Relaxed point defects in La12Sn5S28 (P1)

Each is one defect in a periodic cell, named by the atoms that it adds and removes. Nearby atoms may have rearranged, and its site needn't be the most stable one. Unless it was free, the lattice is the bulk crystal's, which may come from another functional.

One interstitial Sn atom (La24S56Sn11, charge +2), relaxed in r2SCAN+rVV10:
91
Lattice="-5.1417 -10.769 0.0544 -5.1428 3.9712 10.021 -10.2839 6.7956 -10.0775" pbc="T T T"
S -12.475 1.484 -9.468
La -12.24 -1.033 -7.75
S -10.992 4.352 -7.558
S -14.531 -3.008 -7.33
Sn -12.758 -4.648 -7.23
Sn -12.726 2.488 -7.121
S -14.475 0.584 -6.756
S -10.693 1.054 -6.419
S -7.622 4.86 -5.302
S -12.425 -1.979 -4.812
La -10.167 3.42 -4.753
S -13.068 3.527 -4.776
S -11.026 6.394 -4.694
La -15.195 -1.566 -4.538
S -9.627 -3.972 -4.43
S -7.905 1.549 -4.249
La -9.883 -0.917 -4.113
Sn -7.67 -3.808 -3.066
Sn -12.742 6.962 -3.101
La -12.316 -4.118 -2.851
S -4.697 0.737 -2.858
S -15.007 0.769 -2.923
S -17.629 -1.453 -2.685
S -7.334 -1.463 -2.692
S -10.842 1.245 -2.594
S -15.851 4.075 -2.562
S -10.72 -6.662 -2.481
Sn -7.571 2.789 -2.202
S -9.216 4.537 -2.248
S -14.66 -2.908 -1.725
S -4.357 -2.922 -1.687
La -13.198 2.547 -1.722
La -8.092 -8.067 -1.648
S -10.523 -2.499 -1.421
S -7.584 -5.198 -1.159
S -12.77 5.515 -1.241
La -15.642 -0.615 -0.448
La -5.532 -0.636 -0.347
S -17.86 1.439 -0.261
S -7.636 1.446 -0.272
La -10.286 -0.004 -0.053
La -20.431 0.013 0.062
La -10.237 5.87 0.258
S -5.88 -7.77 0.407
La -5.055 -4.976 0.377
S -2.783 0.226 0.412
S -13.045 0.271 0.421
S -10.972 3.039 0.352
S -12.513 -5.313 0.639
S -9.651 -7.368 0.728
La -9.732 -4.347 0.703
S -14.774 3.414 0.656
La -14.832 6.405 0.705
S -13.005 8.873 0.679
S -7.937 -1.882 0.766
Sn -12.722 3.529 1.904
Sn -7.606 -7.232 1.989
La -7.186 2.961 2.232
S -14.703 -2.816 2.296
S -4.444 -2.815 2.269
S -12.456 5.897 2.313
S -7.334 -4.871 2.359
S -15.842 0.485 2.353
S -5.611 0.51 2.402
S -11.003 -2.483 2.54
S -9.457 0.972 2.671
Sn -7.688 -0.655 2.812
Sn -12.746 -4.318 2.978
La -13.13 -0.544 3.226
La -2.866 -0.597 3.294
S -9.363 4.559 3.338
S -10.718 -5.791 3.675
S -12.795 2.33 3.934
S -7.561 -8.477 3.984
La -10.673 6.752 4.744
La -5.521 -4.097 4.801
S -7.617 -1.975 4.758
S -7.324 1.959 5.229
La -10.179 -3.382 5.294
S -13.06 -3.305 5.363
S -11.043 -0.406 5.403
La -10.192 2.382 5.374
S -4.47 0.018 5.639
S -7.956 -5.25 5.815
La -4.627 3.032 5.816
La -7.148 -0.305 7.161
S -10.854 -5.594 7.507
S -9.233 -2.318 7.84
Sn -7.545 -4.047 7.872
Sn -7.63 3.091 7.885
S -5.398 1.48 8.621

One interstitial Sn atom (La24S56Sn11, charge +3, atomic moments summing to 0.7 μB), relaxed in r2SCAN+rVV10:
91
Lattice="-5.1417 -10.769 0.0544 -5.1428 3.9712 10.021 -10.2839 6.7956 -10.0775" pbc="T T T"
S -12.498 1.488 -9.458
La -12.323 -0.991 -7.823
S -10.987 4.327 -7.553
S -14.553 -2.982 -7.324
Sn -12.805 -4.627 -7.197
Sn -12.734 2.485 -7.115
S -14.481 0.594 -6.687
S -10.711 1.006 -6.414
S -7.597 4.814 -5.311
La -10.167 3.429 -4.831
La -15.353 -1.586 -4.651
S -13.04 3.494 -4.728
S -11.014 6.391 -4.666
S -12.48 -1.954 -4.623
S -9.605 -3.975 -4.344
La -9.726 -0.98 -4.225
S -7.991 1.539 -4.242
Sn -12.798 6.952 -3.126
Sn -7.571 -3.823 -3.033
S -4.72 0.758 -2.934
La -12.286 -4.333 -2.837
S -14.856 0.658 -2.813
S -17.591 -1.475 -2.674
S -7.341 -1.469 -2.669
S -10.943 1.057 -2.552
S -10.703 -6.724 -2.499
S -15.835 4.07 -2.549
Sn -7.544 2.735 -2.191
S -9.27 4.431 -2.235
Sn -12.757 -0.898 -2.108
La -8.045 -8.244 -1.66
S -14.558 -2.872 -1.696
S -4.37 -2.924 -1.736
La -13.208 2.726 -1.698
S -10.627 -2.424 -1.415
S -7.639 -5.264 -1.172
S -12.696 5.586 -1.201
La -5.342 -0.629 -0.447
La -15.815 -0.649 -0.307
S -17.9 1.433 -0.274
S -7.57 1.422 -0.251
La -10.13 0.007 0.121
La -5.089 -4.91 0.304
La -10.18 5.756 0.349
S -5.808 -7.741 0.408
S -13.059 0.169 0.353
S -2.75 0.269 0.422
S -11.022 2.974 0.367
S -12.459 -5.314 0.585
S -9.616 -7.363 0.718
S -7.86 -1.909 0.739
S -14.781 3.382 0.668
La -14.859 6.416 0.651
S -13.07 8.885 0.73
La -9.675 -4.382 0.804
Sn -12.749 3.527 1.947
Sn -7.559 -7.252 1.958
S -14.738 -2.823 2.257
S -4.404 -2.81 2.27
La -7.074 2.927 2.276
S -12.467 5.883 2.317
S -7.293 -4.883 2.372
S -5.545 0.47 2.353
S -10.991 -2.435 2.507
S -15.881 0.54 2.454
S -9.367 0.967 2.721
Sn -7.604 -0.684 2.797
Sn -12.72 -4.312 2.947
La -2.836 -0.546 3.233
S -9.316 4.553 3.246
La -13.161 -0.638 3.333
S -10.677 -5.731 3.636
S -12.671 2.253 3.922
S -7.654 -8.449 3.988
La -5.515 -3.985 4.765
S -7.618 -1.941 4.782
La -10.668 6.634 4.757
S -7.253 1.995 5.217
La -10.154 -3.393 5.327
S -13.068 -3.276 5.284
S -11.018 -0.429 5.385
La -10.021 2.374 5.503
S -4.472 -0.011 5.596
S -7.848 -5.274 5.825
La -4.716 3.049 5.922
La -7.147 -0.15 7.182
S -10.815 -5.549 7.48
S -9.192 -2.269 7.824
Sn -7.559 -4.023 7.87
S -5.35 1.473 8.604
La -5.135 3.966 9.982

S in place of one La atom (La23S57Sn10, charge +1), loosely relaxed in r2SCAN+rVV10:
90
Lattice="-5.1417 -10.769 0.0544 -5.1428 3.9712 10.021 -10.2839 6.7956 -10.0775" pbc="T T T"
S -12.459 1.493 -9.438
La -12.313 -1.127 -7.796
S -10.992 4.305 -7.492
S -14.556 -3.038 -7.365
Sn -12.843 -4.695 -7.349
Sn -12.719 2.445 -7.07
S -14.49 0.565 -6.719
S -10.686 1.011 -6.411
S -7.598 4.864 -5.341
S -12.395 -1.935 -4.782
La -10.136 3.414 -4.733
S -13.058 3.54 -4.713
S -10.959 6.393 -4.659
La -15.155 -1.567 -4.595
S -9.595 -3.98 -4.444
S -7.901 1.589 -4.201
La -9.851 -0.908 -4.14
Sn -7.623 -3.794 -3.106
S -14.997 0.814 -2.959
Sn -12.593 7.016 -3.014
La -12.343 -4.09 -2.89
S -4.713 0.837 -2.867
S -17.594 -1.397 -2.699
S -7.309 -1.446 -2.726
S -10.835 1.246 -2.598
S -15.893 4.137 -2.537
S -10.728 -6.58 -2.431
Sn -7.57 2.839 -2.157
S -9.226 4.577 -2.212
S -14.675 -2.875 -1.694
S -4.289 -2.871 -1.692
La -13.18 2.58 -1.724
La -8.14 -8.015 -1.628
S -10.52 -2.485 -1.436
S -7.576 -5.154 -1.178
S -12.798 5.544 -1.184
La -5.472 -0.63 -0.539
La -15.696 -0.522 -0.454
S -17.996 1.361 -0.253
S -7.602 1.47 -0.251
La -10.247 0.02 -0.061
S -2.652 0.051 0.33
S -10.917 3.072 0.348
La -10.288 5.976 0.324
S -5.904 -7.713 0.378
La -5.056 -4.927 0.355
S -13.015 0.293 0.423
S -12.518 -5.309 0.703
La -9.738 -4.327 0.657
S -7.86 -1.886 0.7
S -14.74 3.41 0.678
S -12.745 8.623 0.683
S -9.632 -7.369 0.77
La -14.773 6.382 0.869
Sn -12.672 3.453 1.915
Sn -7.551 -7.173 1.993
S -4.395 -2.834 2.349
S -5.442 0.5 2.297
La -7.132 2.953 2.279
S -7.361 -4.81 2.39
S -14.626 -2.837 2.427
S -15.858 0.443 2.37
S -12.431 5.808 2.419
S -10.977 -2.453 2.505
Sn -7.543 -0.642 2.724
S -9.348 0.952 2.652
Sn -12.706 -4.336 3.043
La -13.104 -0.492 3.212
La -2.794 -0.633 3.402
S -9.309 4.55 3.414
S -10.691 -5.767 3.779
S -7.554 -8.476 3.966
S -12.68 2.324 3.979
S -7.491 -1.903 4.722
La -10.631 6.751 4.839
La -5.534 -4.127 4.87
La -10.061 -3.224 5.167
S -7.233 1.923 5.188
S -10.972 -0.349 5.375
S -12.924 -3.355 5.478
La -10.013 2.467 5.476
S -4.4 0.057 5.808
La -4.622 2.984 5.838
S -8.055 -5.198 5.909
La -7.234 -0.207 7.139
S -11.228 -6.031 7.719
S -9.282 -2.326 7.823
Sn -7.549 -4.027 7.985
S -5.55 1.763 8.682
S -5.952 3.67 9.421

S in place of one La atom (La23S57Sn10, charge +3), loosely relaxed in r2SCAN+rVV10:
90
Lattice="-5.1417 -10.769 0.0544 -5.1428 3.9712 10.021 -10.2839 6.7956 -10.0775" pbc="T T T"
S -12.442 1.599 -9.51
La -12.156 -0.921 -8.006
S -10.994 4.357 -7.495
Sn -12.415 -4.862 -7.303
Sn -12.747 2.5 -7.097
S -13.918 -2.873 -6.763
S -14.45 0.583 -6.762
S -10.682 1.04 -6.432
S -7.556 4.818 -5.294
S -12.723 -2.211 -5.18
La -10.165 3.414 -4.765
S -13.077 3.555 -4.73
S -11.001 6.424 -4.683
S -9.61 -3.946 -4.484
La -15.429 -1.459 -4.452
La -9.76 -0.893 -4.178
S -7.914 1.577 -4.229
Sn -7.634 -3.803 -3.121
Sn -12.668 6.993 -3.048
S -14.988 0.837 -2.939
S -4.717 0.826 -2.855
La -12.37 -4.185 -2.847
S -7.334 -1.446 -2.733
S -10.882 1.197 -2.696
S -17.701 -1.421 -2.611
S -15.934 4.105 -2.535
S -10.73 -6.601 -2.41
Sn -7.565 2.801 -2.17
S -9.24 4.536 -2.239
S -4.333 -2.885 -1.692
S -14.655 -2.836 -1.747
La -13.145 2.62 -1.743
La -8.113 -8.047 -1.606
S -10.585 -2.453 -1.546
S -7.6 -5.167 -1.191
S -12.781 5.571 -1.185
La -5.49 -0.644 -0.517
La -15.62 -0.498 -0.469
S -7.612 1.455 -0.259
S -18.003 1.34 -0.227
La -10.235 0.021 -0.119
La -5.08 -4.943 0.349
S -2.67 0.029 0.343
S -10.89 3.106 0.32
La -10.248 5.993 0.3
S -12.979 0.333 0.388
S -5.884 -7.752 0.466
La -9.744 -4.335 0.629
S -14.686 3.461 0.641
S -12.77 8.744 0.645
S -12.52 -5.293 0.672
S -7.902 -1.895 0.689
S -9.644 -7.381 0.763
La -14.759 6.433 0.864
Sn -12.621 3.518 1.904
Sn -7.587 -7.172 2.009
S -4.433 -2.824 2.308
S -5.49 0.493 2.304
S -15.701 0.563 2.331
La -7.156 2.945 2.264
S -7.375 -4.813 2.387
S -14.641 -2.791 2.422
S -12.393 5.872 2.394
S -10.972 -2.474 2.483
S -9.396 0.939 2.63
Sn -7.593 -0.654 2.723
Sn -12.711 -4.327 3.033
La -13.016 -0.472 3.183
La -2.891 -0.655 3.408
S -9.312 4.56 3.388
S -10.721 -5.781 3.766
S -7.613 -8.501 3.973
S -12.656 2.362 3.954
S -7.512 -1.903 4.728
La -5.55 -4.096 4.833
La -10.585 6.711 4.865
La -10.057 -3.25 5.143
S -7.265 1.897 5.189
S -10.976 -0.354 5.378
S -12.914 -3.364 5.476
La -10.014 2.46 5.479
S -4.473 0.044 5.813
La -4.693 2.977 5.83
S -8.044 -5.242 5.902
La -7.285 -0.233 7.161
S -11.177 -6.047 7.789
S -9.334 -2.373 7.822
Sn -7.595 -4.056 7.982
S -5.589 1.732 8.716
S -5.955 3.64 9.475

S in place of one La atom (La23S57Sn10, charge -1), loosely relaxed in r2SCAN+rVV10:
90
Lattice="-5.1417 -10.769 0.0544 -5.1428 3.9712 10.021 -10.2839 6.7956 -10.0775" pbc="T T T"
S -12.484 1.469 -9.36
La -12.338 -1.129 -7.763
S -10.994 4.215 -7.38
Sn -12.906 -4.691 -7.327
S -14.592 -3.01 -7.311
Sn -12.722 2.405 -6.988
S -14.502 0.555 -6.653
S -10.694 0.941 -6.35
S -7.628 4.859 -5.33
S -12.42 -1.961 -4.739
La -10.151 3.371 -4.692
La -15.197 -1.577 -4.553
S -13.045 3.499 -4.623
S -11.006 6.382 -4.643
S -9.6 -3.939 -4.392
S -7.909 1.555 -4.217
La -9.867 -0.927 -4.103
Sn -7.602 -3.775 -3.072
Sn -12.707 7.008 -3.064
S -14.981 0.781 -2.904
S -4.701 0.816 -2.923
La -12.332 -4.113 -2.846
S -17.612 -1.419 -2.674
S -7.294 -1.429 -2.705
S -10.707 -6.614 -2.498
S -10.84 1.21 -2.545
S -15.88 4.146 -2.506
Sn -7.52 2.801 -2.179
S -9.206 4.527 -2.21
La -8.009 -8.109 -1.739
S -14.668 -2.896 -1.698
S -4.296 -2.87 -1.698
La -13.2 2.558 -1.691
S -10.515 -2.506 -1.399
S -7.577 -5.191 -1.187
S -12.803 5.539 -1.211
La -5.383 -0.597 -0.528
La -15.703 -0.574 -0.418
S -7.602 1.442 -0.267
S -17.934 1.38 -0.244
S -0.64 -0.621 -0.095
La -10.273 -0.032 -0.006
S -2.573 0.007 0.332
La -10.276 5.912 0.278
S -5.849 -7.711 0.372
La -5.061 -4.915 0.357
S -10.954 3.041 0.366
S -13.042 0.276 0.46
S -12.51 -5.308 0.62
S -9.588 -7.425 0.715
La -9.706 -4.368 0.721
S -7.813 -1.899 0.699
S -14.77 3.416 0.693
S -12.849 8.673 0.685
La -14.836 6.409 0.775
Sn -12.71 3.465 1.931
Sn -7.524 -7.214 1.97
S -14.684 -2.828 2.279
S -5.461 0.483 2.3
La -7.086 2.948 2.253
S -7.323 -4.842 2.38
S -4.368 -2.846 2.396
S -15.907 0.428 2.402
S -12.467 5.83 2.363
S -10.974 -2.416 2.475
Sn -7.544 -0.673 2.741
S -9.327 0.951 2.651
Sn -12.713 -4.285 2.954
La -13.151 -0.558 3.262
La -2.767 -0.572 3.32
S -9.303 4.561 3.338
S -10.66 -5.711 3.581
S -7.615 -8.425 4
S -12.701 2.306 3.977
S -7.555 -1.922 4.741
La -10.669 6.734 4.747
La -5.501 -4.067 4.894
S -7.235 2.003 5.169
La -10.158 -3.328 5.299
S -13.077 -3.158 5.271
S -10.985 -0.357 5.386
La -10.013 2.458 5.451
S -4.451 0.101 5.719
S -7.92 -5.198 5.867
La -4.718 3.207 5.992
La -7.187 -0.157 7.123
S -10.989 -5.323 7.162
S -9.181 -2.233 7.846
Sn -7.556 -4.025 7.973
S -5.575 1.726 8.657

S in place of one La atom (La23S57Sn10, charge -3), loosely relaxed in r2SCAN+rVV10:
90
Lattice="-5.1417 -10.769 0.0544 -5.1428 3.9712 10.021 -10.2839 6.7956 -10.0775" pbc="T T T"
La -15.305 -3.826 -9.956
S -12.544 1.387 -9.372
La -12.258 -1 -7.681
S -10.965 4.298 -7.474
S -14.548 -3.013 -7.257
Sn -12.787 -4.676 -7.215
Sn -12.608 2.469 -7.152
S -14.504 0.512 -6.611
S -10.714 0.933 -6.219
S -7.616 4.862 -5.255
S -12.449 -2.026 -4.683
S -13.069 3.4 -4.731
La -10.218 3.461 -4.704
S -11.182 6.415 -4.549
S -9.591 -3.969 -4.388
La -15.246 -1.651 -4.444
S -7.929 1.561 -4.232
La -9.875 -0.928 -4.106
Sn -7.621 -3.797 -3.035
S -4.686 0.737 -2.898
Sn -13.05 6.911 -2.864
La -12.313 -4.144 -2.777
S -15.072 0.695 -2.841
S -7.305 -1.458 -2.664
S -17.705 -1.487 -2.622
S -15.795 4.023 -2.622
S -10.647 -6.679 -2.495
S -10.803 1.196 -2.494
Sn -7.478 2.755 -2.189
S -9.126 4.482 -2.182
La -8.048 -8.223 -1.654
S -4.302 -2.919 -1.716
S -14.639 -2.927 -1.622
La -13.23 2.447 -1.616
S -10.478 -2.537 -1.366
S -12.382 5.145 -1.428
S -7.563 -5.257 -1.181
S -15.074 7.033 -1.1
La -5.308 -0.653 -0.422
La -15.7 -0.634 -0.364
S -7.536 1.413 -0.258
S -17.851 1.493 -0.238
La -10.232 -0.019 -0.002
La -5.007 -4.886 0.346
La -10.257 5.788 0.326
S -5.812 -7.707 0.401
S -12.999 0.085 0.435
S -2.713 0.288 0.442
S -11.029 2.966 0.493
S -9.6 -7.344 0.738
S -12.468 -5.3 0.652
La -9.67 -4.344 0.738
S -14.843 3.244 0.687
S -13.028 8.963 0.678
S -7.828 -1.895 0.755
Sn -12.87 3.68 1.922
Sn -7.54 -7.24 1.989
S -14.677 -2.811 2.322
S -4.4 -2.821 2.307
S -5.528 0.496 2.345
La -7.114 2.934 2.265
S -12.422 5.979 2.328
S -7.292 -4.87 2.357
S -15.861 0.493 2.452
S -10.956 -2.459 2.567
S -9.385 0.941 2.672
Sn -7.588 -0.662 2.807
Sn -12.71 -4.297 2.987
La -13.114 -0.496 3.243
La -2.757 -0.595 3.296
S -9.278 4.554 3.33
S -10.661 -5.74 3.659
S -12.719 2.381 3.944
S -7.563 -8.446 4.005
La -10.696 6.68 4.719
La -5.469 -4.123 4.794
S -7.588 -1.964 4.765
S -7.274 2.002 5.146
La -10.159 -3.358 5.361
S -13.047 -3.314 5.357
S -11.023 -0.396 5.402
S -4.512 0.06 5.525
La -10.04 2.388 5.474
S -7.939 -5.237 5.812
La -4.692 3.103 5.829
La -7.017 -0.227 7.205
S -10.829 -5.523 7.491
S -9.138 -2.27 7.839
Sn -7.486 -4.035 7.868
S -5.727 1.979 8.386

S in place of one La atom (La23S57Sn10, charge +2, atomic moments summing to 0.6 μB), loosely relaxed in r2SCAN+rVV10:
90
Lattice="-5.1417 -10.769 0.0544 -5.1428 3.9712 10.021 -10.2839 6.7956 -10.0775" pbc="T T T"
S -12.448 1.55 -9.467
La -12.2 -1.014 -7.892
S -10.995 4.345 -7.487
Sn -12.625 -4.746 -7.329
S -14.271 -2.958 -7.151
Sn -12.731 2.479 -7.081
S -14.461 0.574 -6.737
S -10.675 1.043 -6.42
S -7.576 4.849 -5.326
S -12.514 -2.039 -4.938
La -10.145 3.422 -4.734
S -13.067 3.553 -4.72
S -10.98 6.417 -4.665
S -9.59 -3.993 -4.463
La -15.27 -1.495 -4.506
La -9.842 -0.935 -4.159
S -7.912 1.58 -4.219
Sn -7.624 -3.808 -3.106
Sn -12.627 7.015 -3.022
La -12.348 -4.138 -2.873
S -14.985 0.831 -2.934
S -4.725 0.832 -2.859
S -7.334 -1.453 -2.734
S -17.639 -1.4 -2.652
S -10.86 1.213 -2.647
S -15.914 4.124 -2.535
S -10.729 -6.594 -2.424
Sn -7.57 2.819 -2.172
S -9.231 4.563 -2.219
S -4.324 -2.886 -1.682
S -14.655 -2.85 -1.725
La -13.154 2.604 -1.728
La -8.139 -8.039 -1.613
S -10.554 -2.462 -1.497
S -7.587 -5.173 -1.178
S -12.784 5.563 -1.178
La -5.494 -0.641 -0.533
La -15.65 -0.515 -0.452
S -7.614 1.466 -0.257
S -17.978 1.354 -0.23
La -10.243 0.022 -0.09
S -2.673 0.027 0.35
S -10.901 3.092 0.337
La -10.263 5.993 0.316
S -5.899 -7.758 0.431
La -5.072 -4.953 0.36
S -12.995 0.32 0.403
La -9.749 -4.333 0.637
S -12.519 -5.305 0.695
S -7.888 -1.894 0.694
S -14.707 3.45 0.662
S -12.731 8.67 0.669
S -9.642 -7.378 0.775
La -14.765 6.422 0.863
Sn -12.642 3.482 1.918
Sn -7.572 -7.18 2.01
S -4.425 -2.837 2.334
S -5.476 0.491 2.299
La -7.151 2.947 2.276
S -7.378 -4.816 2.391
S -14.615 -2.817 2.43
S -15.756 0.511 2.356
S -12.414 5.838 2.406
S -10.97 -2.472 2.499
S -9.382 0.946 2.643
Sn -7.579 -0.648 2.723
Sn -12.705 -4.34 3.045
La -13.046 -0.484 3.195
La -2.87 -0.653 3.429
S -9.315 4.551 3.403
S -10.7 -5.784 3.775
S -7.572 -8.494 3.979
S -12.681 2.339 3.974
S -7.502 -1.909 4.722
La -10.612 6.733 4.844
La -5.544 -4.123 4.858
La -10.061 -3.243 5.161
S -7.254 1.914 5.193
S -10.967 -0.355 5.383
S -12.918 -3.372 5.487
La -10.023 2.468 5.479
S -4.439 0.05 5.826
La -4.654 2.975 5.84
S -8.052 -5.22 5.914
La -7.275 -0.219 7.148
S -11.224 -6.055 7.759
S -9.311 -2.358 7.832
Sn -7.569 -4.041 7.988
S -5.571 1.733 8.7
S -5.972 3.636 9.454

S in place of one La atom (La23S57Sn10, charge -2, atomic moments summing to 0.6 μB), loosely relaxed in r2SCAN+rVV10:
90
Lattice="-5.1417 -10.769 0.0544 -5.1428 3.9712 10.021 -10.2839 6.7956 -10.0775" pbc="T T T"
La -15.296 -3.809 -9.917
S -12.556 1.382 -9.385
La -12.216 -1.015 -7.709
S -10.97 4.314 -7.51
S -14.501 -2.99 -7.263
Sn -12.762 -4.684 -7.241
Sn -12.602 2.473 -7.161
S -14.461 0.546 -6.633
S -10.702 0.929 -6.248
S -7.586 4.862 -5.275
La -10.141 3.397 -4.797
S -12.429 -2.02 -4.705
S -13.024 3.476 -4.726
S -10.981 6.408 -4.674
La -15.187 -1.553 -4.479
S -9.591 -3.984 -4.395
S -7.912 1.539 -4.214
La -9.861 -0.939 -4.1
Sn -7.618 -3.814 -3.049
Sn -12.689 6.909 -3.046
S -14.99 0.746 -2.851
S -4.68 0.731 -2.883
La -12.331 -4.142 -2.798
S -7.302 -1.476 -2.662
S -17.686 -1.489 -2.626
S -15.815 4.037 -2.626
S -10.702 -6.672 -2.469
S -10.812 1.204 -2.52
Sn -7.544 2.773 -2.175
S -9.213 4.496 -2.221
La -8.039 -8.238 -1.658
S -14.67 -2.916 -1.657
S -4.303 -2.924 -1.706
La -13.181 2.556 -1.649
S -10.504 -2.535 -1.379
S -7.576 -5.271 -1.189
S -12.703 5.442 -1.228
S -15.43 6.982 -0.827
La -15.656 -0.591 -0.381
La -5.319 -0.647 -0.419
S -7.558 1.413 -0.256
S -17.838 1.481 -0.252
La -10.238 -0.015 -0.027
La -5.034 -4.893 0.338
La -10.291 5.835 0.324
S -5.819 -7.714 0.415
S -12.984 0.123 0.445
S -2.711 0.268 0.462
S -11.038 3.025 0.455
S -13.003 8.963 0.645
S -9.608 -7.369 0.73
S -12.496 -5.318 0.656
La -9.691 -4.362 0.712
S -7.842 -1.906 0.735
S -14.819 3.28 0.666
Sn -12.857 3.682 1.942
Sn -7.56 -7.247 1.993
S -14.667 -2.821 2.342
S -4.398 -2.83 2.308
La -7.13 2.921 2.262
S -7.304 -4.877 2.357
S -15.836 0.486 2.436
S -5.543 0.475 2.374
S -12.428 5.984 2.368
S -10.961 -2.496 2.571
S -9.408 0.931 2.67
Sn -7.619 -0.682 2.788
Sn -12.717 -4.325 2.997
La -13.096 -0.503 3.241
La -2.787 -0.61 3.293
S -9.286 4.533 3.355
S -10.666 -5.787 3.671
S -12.714 2.371 3.947
S -7.554 -8.458 4.011
S -7.588 -1.99 4.743
La -10.681 6.675 4.749
La -5.454 -4.108 4.806
S -7.26 1.958 5.156
La -10.154 -3.395 5.341
S -13.033 -3.338 5.382
S -11.008 -0.41 5.403
La -10.042 2.388 5.484
S -4.419 0.048 5.68
S -7.917 -5.262 5.813
La -4.696 3.069 5.831
La -7.083 -0.248 7.153
S -10.815 -5.588 7.516
S -9.169 -2.298 7.83
Sn -7.496 -4.04 7.86
S -5.824 1.931 8.513

S in place of one Sn atom (La24S57Sn9, charge +2), loosely relaxed in r2SCAN+rVV10:
90
Lattice="-5.1417 -10.769 0.0544 -5.1428 3.9712 10.021 -10.2839 6.7956 -10.0775" pbc="T T T"
S -12.47 1.48 -9.437
La -12.262 -1.035 -7.757
S -10.966 4.314 -7.536
S -14.56 -2.997 -7.368
Sn -12.811 -4.657 -7.219
Sn -12.712 2.479 -7.093
S -14.476 0.585 -6.718
S -10.711 1.003 -6.359
S -7.577 4.872 -5.265
S -12.388 -2.098 -4.77
La -10.151 3.411 -4.747
S -13.045 3.517 -4.749
S -10.979 6.407 -4.682
La -15.194 -1.542 -4.549
S -9.362 -3.977 -4.21
S -7.943 1.491 -4.185
La -9.954 -0.881 -4.087
S -7.632 -3.808 -3.155
Sn -12.729 6.966 -3.112
S -14.992 0.777 -2.9
S -4.845 0.673 -2.833
La -12.397 -4.14 -2.728
S -7.365 -1.835 -2.729
S -17.594 -1.452 -2.707
S -15.82 4.115 -2.561
S -10.731 -6.671 -2.497
S -10.847 1.247 -2.549
Sn -7.561 2.767 -2.157
S -9.237 4.492 -2.198
La -8.111 -8.292 -1.712
S -14.681 -2.906 -1.659
S -4.302 -2.894 -1.742
La -13.207 2.583 -1.712
S -7.614 -5.013 -1.518
S -10.581 -2.43 -1.395
S -12.729 5.522 -1.243
La -15.68 -0.59 -0.436
La -5.291 -0.669 -0.326
S -17.886 1.449 -0.265
S -7.574 1.375 -0.261
La -20.522 -0.002 -0.061
La -10.272 0.049 0.006
S -5.895 -7.649 0.277
La -5.006 -4.888 0.266
La -10.24 5.871 0.305
S -13.053 0.264 0.427
S -2.741 0.303 0.444
S -10.992 3.044 0.398
S -9.605 -7.254 0.629
La -14.826 6.434 0.634
S -12.496 -5.273 0.657
La -9.729 -4.249 0.721
S -7.893 -1.852 0.729
S -14.776 3.416 0.68
S -13.006 8.885 0.681
Sn -7.578 -7.2 1.927
Sn -12.743 3.536 1.961
S -7.296 -4.818 2.241
La -7.149 2.939 2.245
S -4.39 -2.792 2.261
S -12.478 5.91 2.336
S -14.695 -2.821 2.365
S -15.852 0.468 2.438
S -5.575 0.506 2.398
S -10.996 -2.455 2.648
Sn -7.647 -0.67 2.809
S -9.489 0.902 2.768
Sn -12.738 -4.332 3.027
La -13.125 -0.506 3.14
La -2.79 -0.525 3.261
S -9.337 4.529 3.342
S -10.683 -5.801 3.65
S -7.557 -8.398 3.962
S -12.745 2.341 3.995
La -5.508 -4.032 4.792
S -7.667 -1.95 4.781
La -10.703 6.666 4.776
S -7.263 1.964 5.19
La -10.168 -3.506 5.38
S -13.073 -3.382 5.41
La -9.985 2.414 5.489
S -11.272 -0.366 5.578
S -4.426 0.006 5.604
S -7.897 -5.261 5.818
La -4.686 3.024 5.88
La -7.096 -0.167 7.172
S -10.858 -5.6 7.469
S -9.168 -2.279 7.815
Sn -7.494 -4.028 7.872
S -5.358 1.493 8.601
